Relaxed structures: Pm-3m RuAl(110) on P-3m1 SrMg2As2(0001)

5 cells of RuAl(110) on 4 of SrMg2As2(0001), with [1-10] along [11-20]; the film is strained by +4.5% and +2.4% in the plane and −2.1% along its normal. The learned potential PET-MAD placed the film on the substrate, for up to three pairs of terminations. DFT then relaxed up to 6 Å on each side of the interface, with the rest of the substrate held and the rest of the film rigid, and the same atoms of each slab alone.

The interface (30 Al, 24 As, 24 Mg, 30 Ru and 12 Sr atoms), relaxed in r2SCAN+rVV10:
120
Lattice="4.402 0 0 0 15.2489 0 0 0 46.08" pbc="T T F"
Mg 2.197 1.274 6.919
Mg 4.398 5.087 6.919
Mg 2.197 8.899 6.919
Mg 4.398 12.711 6.919
As 4.399 2.544 7.505
As 2.198 6.356 7.505
As 4.399 10.168 7.505
As 2.198 13.98 7.505
Sr 0.001 0.004 9.516
Sr 2.202 3.816 9.516
Sr 0.001 7.629 9.516
Sr 2.202 11.441 9.516
As 2.201 1.271 11.435
As 0 5.083 11.435
As 2.201 8.895 11.435
As 0 12.707 11.435
Mg 0 2.542 12.242
Mg 2.201 6.354 12.242
Mg 0 10.166 12.242
Mg 2.201 13.978 12.242
Mg 2.201 1.271 14.14
Mg 0 5.083 14.14
Mg 2.201 8.895 14.14
Mg 0 12.707 14.14
As 0 2.542 14.947
As 2.201 6.354 14.947
As 0 10.166 14.947
As 2.201 13.978 14.947
Sr 0 0 16.886
Sr 2.201 3.812 16.886
Sr 0 7.625 16.886
Sr 2.201 11.437 16.886
As 2.201 1.271 18.824
As 0 5.083 18.824
As 2.201 8.895 18.824
As 0 12.707 18.824
Mg 0 2.542 19.631
Mg 2.201 6.354 19.631
Mg 0 10.166 19.631
Mg 2.201 13.978 19.631
Mg 2.201 1.271 21.529
Mg 0 5.083 21.529
Mg 2.201 8.895 21.529
Mg 0 12.707 21.529
As 0.005 10.151 22.316
As 2.201 13.978 22.296
As 4.396 2.563 22.36
As 2.197 6.349 22.377
Sr 2.216 11.441 24.184
Sr 0.009 15.223 24.191
Sr 2.172 3.806 24.331
Sr 4.39 7.655 24.288
As 0.027 12.736 26.04
As 2.193 1.17 26.144
As 2.291 8.99 26.232
As 4.208 5.042 26.644
Mg 2.289 13.891 26.738
Mg 4.328 2.336 26.84
Mg 2.019 6.482 26.813
Mg 0.079 10.31 26.773
Ru 3.509 0.492 28.823
Ru 3.675 12.646 28.799
Ru 3.619 6.491 28.918
Ru 3.666 3.641 28.971
Ru 3.503 9.483 28.98
Al 1.46 2.042 29.103
Al 1.328 8.099 29.07
Al 1.454 11.16 29.103
Al 1.435 5.049 29.162
Al 1.335 14.174 29.195
Al 3.603 1.982 30.969
Al 3.599 11.14 30.964
Al 3.585 14.189 30.953
Ru 1.367 0.486 31.06
Ru 1.42 3.512 31.104
Al 3.625 5.072 31.055
Ru 1.423 6.589 31.105
Al 3.596 8.055 31.055
Ru 1.354 9.614 31.077
Ru 1.413 12.648 31.094
Ru 3.585 0.465 33.064
Al 1.399 1.981 33.125
Ru 3.612 3.508 33.082
Al 1.412 5.046 33.12
Ru 3.613 6.568 33.111
Al 1.394 8.103 33.127
Ru 3.58 9.626 33.082
Al 1.384 11.137 33.123
Ru 3.592 12.668 33.065
Al 1.387 14.198 33.111
Al 3.595 1.992 35.145
Al 3.595 5.042 35.145
Al 3.595 8.092 35.145
Al 3.595 11.142 35.145
Al 3.595 14.191 35.145
Ru 1.395 0.468 35.164
Ru 1.395 3.518 35.164
Ru 1.395 6.567 35.164
Ru 1.395 9.617 35.164
Ru 1.395 12.667 35.164
Ru 3.596 0.468 37.183
Al 1.394 1.992 37.215
Ru 3.596 3.518 37.183
Al 1.394 5.042 37.215
Ru 3.596 6.567 37.183
Al 1.394 8.092 37.215
Ru 3.596 9.617 37.183
Al 1.394 11.142 37.215
Ru 3.596 12.667 37.183
Al 1.394 14.191 37.215
Ru 1.394 0.469 39.217
Al 3.595 1.994 39.205
Ru 1.394 3.519 39.217
Al 3.595 5.044 39.205
Ru 1.394 6.569 39.217
Al 3.595 8.094 39.205
Ru 1.394 9.619 39.217
Al 3.595 11.144 39.205
Ru 1.394 12.669 39.217
Al 3.595 14.193 39.205

The strained slab of Pm-3m RuAl(110) alone (30 Al and 30 Ru atoms), relaxed in r2SCAN+rVV10:
60
Lattice="4.402 0 0 0 15.2489 0 0 0 24" pbc="T T F"
Ru 3.593 0.467 6.869
Al 1.392 1.992 6.917
Ru 3.594 3.516 6.869
Al 1.392 5.042 6.917
Ru 3.593 6.567 6.869
Al 1.393 8.092 6.917
Ru 3.593 9.616 6.869
Al 1.393 11.141 6.917
Ru 3.593 12.666 6.869
Al 1.393 14.191 6.917
Ru 1.391 0.467 8.938
Al 3.592 1.991 8.899
Ru 1.391 3.517 8.938
Al 3.592 5.041 8.899
Ru 1.391 6.566 8.938
Al 3.592 8.091 8.899
Ru 1.391 9.616 8.938
Al 3.592 11.14 8.899
Ru 1.391 12.666 8.938
Al 3.592 14.191 8.899
Ru 3.592 0.467 10.957
Al 1.391 1.992 10.978
Ru 3.592 3.516 10.958
Al 1.391 5.041 10.978
Ru 3.592 6.566 10.957
Al 1.391 8.091 10.978
Ru 3.592 9.616 10.958
Al 1.391 11.141 10.978
Ru 3.592 12.666 10.957
Al 1.391 14.191 10.978
Ru 1.391 0.467 13.035
Al 3.591 1.991 13.016
Ru 1.391 3.516 13.035
Al 3.591 5.041 13.016
Ru 1.391 6.566 13.035
Al 3.591 8.091 13.016
Ru 1.391 9.616 13.035
Al 3.591 11.141 13.016
Ru 1.391 12.666 13.035
Al 3.591 14.19 13.016
Ru 3.592 0.467 15.054
Al 1.389 1.991 15.085
Ru 3.592 3.517 15.054
Al 1.389 5.041 15.085
Ru 3.592 6.566 15.054
Al 1.389 8.091 15.085
Ru 3.592 9.616 15.054
Al 1.389 11.141 15.085
Ru 3.592 12.666 15.054
Al 1.389 14.19 15.085
Ru 1.39 0.468 17.088
Al 3.591 1.993 17.076
Ru 1.39 3.518 17.088
Al 3.591 5.043 17.076
Ru 1.39 6.568 17.088
Al 3.591 8.093 17.076
Ru 1.39 9.618 17.088
Al 3.591 11.142 17.076
Ru 1.39 12.667 17.088
Al 3.591 14.192 17.076
